Relaxed structures: I41/amd YSi2(001) on Pa-3 RuSe2(100)

5 cells of YSi2(001) on 2 of RuSe2(100), with [120] along [011]; the film is strained by −4.7% and −4.7% in the plane and +6.0% along its normal. The learned potential PET-MAD placed the film on the substrate, for up to three pairs of terminations. DFT then relaxed up to 6 Å on each side of the interface, with the rest of the substrate held and the rest of the film rigid, and the same atoms of each slab alone.

The interface (32 Ru, 64 Se, 40 Si and 20 Y atoms), relaxed in r2SCAN+rVV10:
156
Lattice="5.9569 5.9569 0 -5.9569 5.9569 0 0 0 51.2" pbc="T T F"
Se -2.249 3.687 6.656
Se -0.731 6.66 6.658
Se 5.226 6.66 6.658
Se -2.249 9.644 6.656
Ru -0.069 2.888 7.478
Ru -2.91 5.866 7.48
Ru 3.046 5.866 7.48
Ru -0.069 8.845 7.478
Se 0.719 5.192 7.989
Se -3.697 8.173 7.988
Se 2.259 8.173 7.988
Se 0.719 11.149 7.989
Se -0.719 2.257 9.624
Se -2.257 5.235 9.625
Se 3.7 5.235 9.625
Se -0.718 8.213 9.624
Ru 0.002 0.006 10.319
Ru -2.975 2.984 10.318
Ru 2.982 2.984 10.318
Ru 0.002 5.963 10.319
Se 0.727 3.71 11.035
Se -3.704 6.691 11.036
Se 2.253 6.69 11.036
Se 0.727 9.667 11.035
Se -0.714 0.714 12.589
Se -2.264 3.692 12.589
Se 3.692 3.692 12.589
Se -0.714 6.671 12.589
Ru 0 2.978 13.303
Ru -2.978 5.957 13.303
Ru 2.978 5.957 13.303
Ru 0 8.935 13.303
Se 2.264 2.264 14.017
Se -5.243 5.243 14.017
Se 0.714 5.243 14.017
Se 2.264 8.221 14.017
Se -0.714 2.264 15.568
Se -2.264 5.243 15.568
Se 3.692 5.243 15.568
Se -0.714 8.221 15.568
Ru 0 0 16.282
Ru -2.978 2.978 16.282
Ru 2.978 2.978 16.282
Ru 0 5.957 16.282
Se 0.714 3.692 16.996
Se -3.692 6.671 16.996
Se 2.264 6.671 16.996
Se 0.714 9.649 16.996
Se -0.714 0.714 18.546
Se -2.264 3.692 18.546
Se 3.692 3.692 18.546
Se -0.714 6.671 18.546
Ru 0 2.978 19.26
Ru -2.978 5.957 19.26
Ru 2.978 5.957 19.26
Ru 0 8.935 19.26
Se 2.264 2.264 19.974
Se -5.243 5.243 19.974
Se 0.714 5.243 19.974
Se 2.264 8.221 19.974
Se -0.714 2.264 21.525
Se -2.264 5.243 21.525
Se 3.692 5.243 21.525
Se -0.714 8.221 21.525
Ru 0 0 22.239
Ru -2.978 2.978 22.239
Ru 2.978 2.978 22.239
Ru 0 5.957 22.239
Se 0.714 3.692 22.953
Se -3.692 6.671 22.953
Se 2.264 6.671 22.953
Se 0.714 9.649 22.953
Se -2.277 3.675 24.514
Se -0.72 6.671 24.496
Se 5.234 6.662 24.51
Se -2.255 9.657 24.486
Ru -0.013 2.955 25.194
Ru -2.994 5.947 25.194
Ru 2.971 5.963 25.239
Ru 0.012 8.927 25.239
Se 2.248 2.253 25.828
Se 0.707 5.234 25.898
Se 2.262 8.213 25.977
Se 0.691 11.188 25.971
Se -2.307 5.266 27.42
Se -0.728 2.217 27.526
Se 3.677 5.249 27.52
Se -0.706 8.22 27.485
Ru -2.955 8.952 28.057
Ru -0.131 5.923 28.241
Ru -2.886 3.087 28.313
Ru 5.889 5.902 28.322
Se 0.866 3.764 28.717
Se -3.82 6.779 28.856
Se 2.193 6.784 29.074
Se 0.829 9.685 29.134
Si -1.574 4.537 29.925
Si -2.206 8.867 30.25
Si -0.853 6.819 30.353
Si 4.98 5.234 30.582
Si 0.55 3.23 30.998
Y 3.84 7.813 31.185
Y -4.109 6.495 31.638
Y 0.269 8.907 32.081
Y 2.766 4.203 32.558
Y -0.667 5.232 32.659
Si 5.277 5.714 32.921
Si -3.214 3.96 33.242
Si 0.272 2.537 33.342
Si 1.741 6.741 33.39
Si -1.988 7.675 33.393
Si 0.935 10.764 34.47
Si 2.123 2.248 34.707
Si -1.445 3.344 34.701
Si 3.582 6.043 34.653
Si -0.123 7.195 34.719
Y 1.027 4.714 35.926
Y -2.565 5.881 35.933
Y 2.181 8.314 36.04
Y -1.374 9.514 35.951
Y -0.163 1.119 36.142
Si 2.204 2.329 37.168
Si -1.37 3.52 37.168
Si 3.396 5.903 37.168
Si -0.178 7.094 37.168
Si 1.013 10.668 37.168
Si 2.803 4.116 38.543
Si -0.771 5.307 38.543
Si -4.345 6.498 38.543
Si 3.994 7.69 38.543
Si 0.42 8.881 38.543
Y 0.42 2.924 39.728
Y -3.154 4.115 39.728
Y 5.185 5.306 39.728
Y 1.611 6.498 39.728
Y -1.963 7.689 39.728
Si 2.8 4.114 40.939
Si -0.774 5.306 40.939
Si -4.348 6.497 40.939
Si 3.991 7.688 40.939
Si 0.417 8.88 40.939
Si -0.179 1.137 42.284
Si 1.012 4.711 42.284
Si -2.562 5.902 42.284
Si 2.204 8.285 42.284
Si -1.37 9.476 42.284
Y 2.202 2.326 43.448
Y -1.372 3.518 43.448
Y 3.394 5.9 43.448
Y -0.18 7.092 43.448
Y 1.011 10.666 43.448
Si -0.184 1.134 44.612
Si 1.007 4.708 44.612
Si -2.567 5.899 44.612
Si 2.199 8.282 44.612
Si -1.375 9.473 44.612

The strained slab of I41/amd YSi2(001) alone (40 Si and 20 Y atoms), relaxed in r2SCAN+rVV10:
60
Lattice="5.9569 5.9569 0 -5.9569 5.9569 0 0 0 28" pbc="T T F"
Si -2.503 5.813 6.549
Si -3.223 3.989 7.716
Si -1.928 7.665 7.76
Si 0.371 2.955 7.908
Si 5.043 5.308 7.878
Y -4.413 6.467 8.977
Y 2.751 4.059 9.111
Y -0.823 5.258 9.127
Y 3.944 7.679 9.07
Y 0.349 8.894 9.053
Si 1.555 6.495 10.142
Si 0.365 2.861 10.221
Si -3.209 4.119 10.157
Si 5.114 5.304 10.192
Si -2.029 7.63 10.185
Si 2.161 2.28 11.535
Si -1.436 3.499 11.516
Si 3.324 5.902 11.515
Si -0.23 7.069 11.507
Si 0.955 10.649 11.484
Y -0.237 1.115 12.73
Y 0.954 4.692 12.741
Y -1.415 9.454 12.736
Y -2.614 5.877 12.781
Y 2.14 8.275 12.752
Si 2.152 2.312 13.994
Si -1.422 3.503 13.994
Si 3.343 5.886 13.994
Si -0.231 7.077 13.994
Si 0.96 10.651 13.994
Si 2.75 4.099 15.369
Si -0.824 5.29 15.369
Si -4.398 6.482 15.369
Si 3.942 7.673 15.369
Si 0.368 8.864 15.369
Y 0.367 2.907 16.554
Y -3.207 4.098 16.554
Y 5.133 5.29 16.554
Y 1.559 6.481 16.554
Y -2.015 7.672 16.554
Si 2.747 4.098 17.765
Si -0.827 5.289 17.765
Si -4.401 6.48 17.765
Si 3.939 7.672 17.765
Si 0.364 8.863 17.765
Si -0.232 1.12 19.111
Si 0.96 4.694 19.111
Si -2.614 5.885 19.111
Si 2.151 8.268 19.111
Si -1.423 9.459 19.111
Y 2.15 2.309 20.274
Y -1.424 3.501 20.274
Y 3.341 5.883 20.274
Y -0.233 7.075 20.274
Y 0.958 10.649 20.274
Si -0.237 1.117 21.438
Si 0.955 4.691 21.438
Si -2.619 5.883 21.438
Si 2.146 8.265 21.438
Si -1.428 9.457 21.438
